Relaxed structures from a DFT study of an adlayer of SiH3 on Si-terminated C54-TiSi2(111)

They can include metastable forms and reference structures, such as a clean host or a free molecule. Learned potentials proposed many of the starting structures, and made any amorphous part.

A slab (H39Si61Ti24), relaxed in rev-vdW-DF2 with the first 30 atoms held:
124
Lattice="11.8869 0 0 -3.2621 11.4608 0 0 0 25" pbc="T T F"
Si 0.07 2.651 6
Si 6.014 2.651 6
Si 2.945 6.471 6
Si 8.889 6.471 6
Si -0.123 10.292 6
Si 5.82 10.292 6
Si 3.042 1.896 6.934
Si 8.986 1.896 6.934
Si -0.026 5.716 6.934
Si 5.917 5.716 6.934
Si 2.849 9.536 6.934
Si 8.792 9.536 6.934
Ti 5.072 0.384 7.256
Ti 11.016 0.384 7.256
Ti 2.004 4.204 7.256
Ti 7.947 4.204 7.256
Ti -1.065 8.024 7.256
Ti 4.879 8.024 7.256
Ti -0.968 3.448 8.19
Ti 4.975 3.448 8.19
Ti 1.907 7.269 8.19
Ti 7.85 7.269 8.19
Ti -1.162 11.089 8.19
Ti 4.782 11.089 8.19
Si 1.062 1.936 8.512
Si 7.005 1.936 8.512
Si 3.937 5.757 8.512
Si 9.88 5.757 8.512
Si 0.868 9.577 8.512
Si 6.812 9.577 8.512
Si 4.017 1.207 9.411
Si 9.969 1.241 9.43
Si 0.872 4.985 9.445
Si -2.151 8.834 9.427
Si 3.762 8.817 9.446
Si 6.842 5.027 9.455
Si 2.909 3.445 9.669
Si 8.849 3.486 9.734
Si -0.137 7.266 9.729
Si 2.736 11.14 9.661
Si 8.661 11.098 9.662
Si 5.771 7.31 9.759
Si 2.698 6.383 10.394
Si -0.109 10.349 10.646
Si -0.044 2.692 10.691
Si 5.966 2.71 10.705
Si 8.784 6.53 10.673
Si 5.834 10.399 10.661
Ti 2.031 1.169 11.007
Ti 7.995 1.177 11.043
Ti -1.113 5.034 11.133
Ti 4.801 4.984 11.05
Ti 7.767 8.831 11.144
Ti 1.8 8.698 11.293
Ti 5.011 0.31 11.882
Ti 10.965 0.392 11.892
Ti 1.839 4.17 11.872
Ti -1.173 8.061 11.882
Si -2.148 10.348 11.914
Si 3.744 10.308 11.852
Si 3.912 2.574 12.031
Ti 7.829 4.151 12.032
Si 6.75 6.47 12.116
Si 9.893 2.733 12.214
Ti 4.809 8.068 12.154
Si 2.909 6.448 12.651
Si 0.468 6.301 12.804
H 8.33 1.04 12.879
H 2.31 1.353 12.902
H 5.129 4.849 12.921
Si 6.581 9.742 13.301
H 0.678 11.153 13.334
H 6.674 11.347 13.316
Si 0.442 9.56 13.354
Si 1.129 0.523 13.548
Si 7.001 0.494 13.545
Si 5.947 2.593 13.529
H 0.843 3.378 13.531
Si 3.718 4.365 13.523
Si 9.278 5.711 13.537
Si 8.837 8.553 13.505
H -1.473 7.901 13.657
Si -0.296 2.362 13.898
H 4.436 8.438 13.89
Si 2.749 8.754 13.857
H 8.259 7.121 13.954
Si 8.444 3.368 14.531
Si 5.571 6.902 14.54
H 6.184 5.526 14.6
H 7.577 0.012 14.828
H 1.769 0.124 14.838
H 8.627 1.899 14.823
H 2.442 7.642 14.834
H 9.064 9.26 14.802
H 2.95 9.922 14.788
H 9.807 3.8 15.043
H 3.928 4.502 14.989
Si 0.671 5.89 15.133
H 6.591 7.735 15.255
H -0.142 4.657 15.386
H 4.424 6.828 15.509
H 2.053 5.557 15.595
H 7.56 3.828 15.663
Si 6.383 10.044 15.682
H 3.867 2.033 15.819
Si 0.326 9.77 15.757
H 9.637 0.071 15.884
Si 5.297 2.488 15.85
Si 9.293 6.152 15.947
H 0.134 6.949 16.035
H 0.636 11.205 16.022
H 9.705 7.568 16.173
H -1.061 9.487 16.238
H 5.079 9.51 16.184
Si -0.041 2.173 16.256
H 7.848 6.064 16.309
H 1.285 8.933 16.532
H 7.499 9.489 16.509
H 0.039 0.725 16.617
H 6.102 1.483 16.617
H 1.289 2.79 16.556
H 5.347 3.794 16.576
H 10.055 5.264 16.868
H 10.77 2.829 17.053

A slab (H39Si61Ti24), relaxed in rev-vdW-DF2 with the first 30 atoms held:
124
Lattice="11.8869 0 0 -3.2621 11.4608 0 0 0 25" pbc="T T F"
Si 0.07 2.651 6
Si 6.014 2.651 6
Si 2.945 6.471 6
Si 8.889 6.471 6
Si -0.123 10.292 6
Si 5.82 10.292 6
Si 3.042 1.896 6.934
Si 8.986 1.896 6.934
Si -0.026 5.716 6.934
Si 5.917 5.716 6.934
Si 2.849 9.536 6.934
Si 8.792 9.536 6.934
Ti 5.072 0.384 7.256
Ti 11.016 0.384 7.256
Ti 2.004 4.204 7.256
Ti 7.947 4.204 7.256
Ti -1.065 8.024 7.256
Ti 4.879 8.024 7.256
Ti -0.968 3.448 8.19
Ti 4.975 3.448 8.19
Ti 1.907 7.269 8.19
Ti 7.85 7.269 8.19
Ti -1.162 11.089 8.19
Ti 4.782 11.089 8.19
Si 1.062 1.936 8.512
Si 7.005 1.936 8.512
Si 3.937 5.757 8.512
Si 9.88 5.757 8.512
Si 0.868 9.577 8.512
Si 6.812 9.577 8.512
Si 3.98 1.2 9.443
Si 9.948 1.219 9.381
Si 6.9 5.025 9.443
Si -2.181 8.86 9.437
Si 3.786 8.856 9.426
Si 0.916 5.011 9.452
Si 2.93 3.458 9.727
Si 8.859 3.459 9.693
Si -0.213 7.3 9.654
Si 5.818 7.277 9.72
Si 2.734 11.115 9.721
Si 8.693 11.117 9.676
Si -0.047 2.691 10.589
Si 2.938 6.519 10.633
Si -0.21 10.304 10.624
Si 5.756 10.369 10.559
Si 6.027 2.67 10.735
Si 8.742 6.515 10.69
Ti 8 1.165 10.961
Ti 1.98 1.163 11.124
Ti 4.906 4.966 11.055
Ti -1.086 4.96 11.161
Ti 1.871 8.816 11.201
Ti 7.715 8.868 11.156
Ti 10.853 0.358 11.814
Ti 7.93 4.276 11.946
Si 0.838 6.513 11.857
Ti -1.255 7.959 11.929
Ti 4.754 8.101 11.92
Ti 4.975 0.364 12.005
Ti 1.9 4.158 11.992
Si 9.837 2.645 12.088
Si 3.963 2.716 12.134
Si -2.113 10.442 12.132
Si 3.922 10.512 12.101
Si 6.729 6.515 12.294
H 1.804 2.322 12.527
H 1.898 10.059 12.572
Si 3.966 5.896 13.131
Si 6.244 10.051 13.145
Si 0.335 1.79 13.239
H 3.005 3.41 13.3
Si 5.838 3.886 13.262
Si 0.413 9.332 13.306
H 9.597 7.379 13.379
Si 2.818 0.067 13.535
Si 9.727 5.559 13.485
Si 8.491 8.742 13.509
H 11.217 0.381 13.6
H 5.522 1.235 13.571
H -0.598 8.088 13.624
Si -0.112 4.089 13.746
Si 3.029 8.154 13.719
H 4.663 8.464 13.716
Si 1.829 5.463 14.257
Si 8.289 3.291 14.359
H 0.983 6.703 14.419
H 3.043 9.805 14.362
Si 2.718 11.361 14.425
H 1.084 1.551 14.517
H 8.087 1.818 14.472
H 4.846 5.939 14.523
H 7.816 7.685 14.601
H 9.055 9.561 14.627
Si 6.426 6.773 14.668
H 0.936 9.12 14.703
H 9.71 3.385 14.906
H 7.233 0.396 15.035
H 2.943 7.803 15.178
H 3.569 3.063 15.37
Si 5.031 3.354 15.46
H 5.708 7.78 15.504
Si 6.177 10.312 15.536
H 1.715 11.29 15.539
H 7.585 3.861 15.568
H 2.345 5.157 15.63
H 7.041 5.782 15.602
H 9.527 0.319 15.801
Si 9.988 6.3 15.788
H 9.524 7.715 15.918
Si -0.918 11.388 15.868
H 11.124 1.876 16.025
H 5.699 2.123 15.972
Si -0.091 3.207 16.001
H 4.901 9.786 16.116
H -2.396 11.342 16.083
H -0.452 6.319 16.156
H 7.309 9.649 16.253
H 1.342 3.029 16.398
H -0.35 10.117 16.416
H 5.224 4.455 16.452
H 2.897 1.078 16.641
H 9.235 5.467 16.767
H -0.751 4.075 17.014

A slab (H39Si61Ti24), relaxed in rev-vdW-DF2 with the first 30 atoms held:
124
Lattice="11.8869 0 0 -3.2621 11.4608 0 0 0 25" pbc="T T F"
Si 0.07 2.651 6
Si 6.014 2.651 6
Si 2.945 6.471 6
Si 8.889 6.471 6
Si -0.123 10.292 6
Si 5.82 10.292 6
Si 3.042 1.896 6.934
Si 8.986 1.896 6.934
Si -0.026 5.716 6.934
Si 5.917 5.716 6.934
Si 2.849 9.536 6.934
Si 8.792 9.536 6.934
Ti 5.072 0.384 7.256
Ti 11.016 0.384 7.256
Ti 2.004 4.204 7.256
Ti 7.947 4.204 7.256
Ti -1.065 8.024 7.256
Ti 4.879 8.024 7.256
Ti -0.968 3.448 8.19
Ti 4.975 3.448 8.19
Ti 1.907 7.269 8.19
Ti 7.85 7.269 8.19
Ti -1.162 11.089 8.19
Ti 4.782 11.089 8.19
Si 1.062 1.936 8.512
Si 7.005 1.936 8.512
Si 3.937 5.757 8.512
Si 9.88 5.757 8.512
Si 0.868 9.577 8.512
Si 6.812 9.577 8.512
Si 4.01 1.188 9.437
Si 9.959 1.223 9.433
Si 0.929 4.984 9.44
Si 6.858 5.055 9.419
Si -2.152 8.835 9.436
Si 3.782 8.851 9.457
Si 2.916 3.445 9.677
Si 8.843 3.453 9.653
Si -0.149 7.25 9.702
Si 5.786 7.311 9.7
Si 2.743 11.124 9.749
Si 8.664 11.097 9.718
Si 2.78 6.468 10.411
Si 5.761 10.38 10.641
Si 0 2.686 10.726
Si 5.967 2.692 10.715
Si 8.787 6.513 10.734
Si -0.164 10.316 10.667
Ti -1.068 4.999 10.97
Ti 2.007 1.141 11.058
Ti 7.996 1.249 11.122
Ti 4.844 4.98 11.064
Ti 7.742 8.821 11.149
Ti 1.794 8.734 11.268
Ti 7.825 4.307 11.807
Ti -1.167 8.039 11.845
Ti 10.851 0.37 11.939
Ti 1.934 4.15 11.913
Ti 4.709 8.078 11.881
Ti 4.957 0.217 12.033
Si 3.914 2.506 12.038
Si -2.211 10.316 12.026
Si 9.902 2.833 12.14
Si 6.707 6.554 12.119
Si 3.823 10.41 12.095
Si 0.527 6.289 12.694
Si 3.03 6.336 12.664
H 5.432 4.682 12.816
H 7.948 1.076 12.992
H 2.117 1.458 12.997
Si 6.409 9.575 13.273
Si 0.449 9.468 13.407
H 0.455 11.087 13.355
H 6.529 11.185 13.413
Si 3.997 4.311 13.539
H -1.775 7.437 13.497
Si 8.766 8.365 13.503
Si 0.973 0.563 13.616
Si 7.547 2.555 13.566
H 0.632 3.362 13.667
Si 2.72 8.444 13.78
Si -0.526 2.368 13.941
Si 5.253 2.061 14.073
Si 7.906 5.374 14.175
H 8.054 7.074 14.298
Si 2.876 11.245 14.397
H 9.371 5.264 14.485
H 3.486 9.492 14.627
H 8.333 2.359 14.837
H 9.057 9.142 14.75
H 1.53 0.117 14.925
H 7.499 0.113 14.934
H 4.319 4.886 14.886
H 2.341 7.552 14.944
Si 0.474 5.799 15.03
H -0.674 4.855 15.211
H 1.707 5.085 15.499
Si 6.418 9.327 15.645
H 2.062 10.925 15.612
Si 0.044 9.483 15.795
H 2.763 1.849 16.034
H 0.21 6.907 15.99
H 6.69 7.917 16.046
H -1.196 8.721 16.126
Si 4.216 2.158 16.214
Si 10.799 2.363 16.23
H 5.094 9.706 16.23
H -0.202 10.901 16.192
Si 7.007 5.171 16.349
H 7.464 10.203 16.258
H 10.18 1.04 16.541
H 5.629 5.712 16.514
H 9.842 3.445 16.599
H 1.171 8.964 16.622
H 7.002 3.721 16.72
H 4.311 3.539 16.768
H 0.169 2.52 17.026
H 3.611 7.421 16.987
H 4.821 1.213 17.197
H 7.934 5.889 17.277
H 2.895 5.399 18.132
Si 3.318 6.815 18.317
H 2.225 7.58 18.981
H 4.546 6.862 19.161
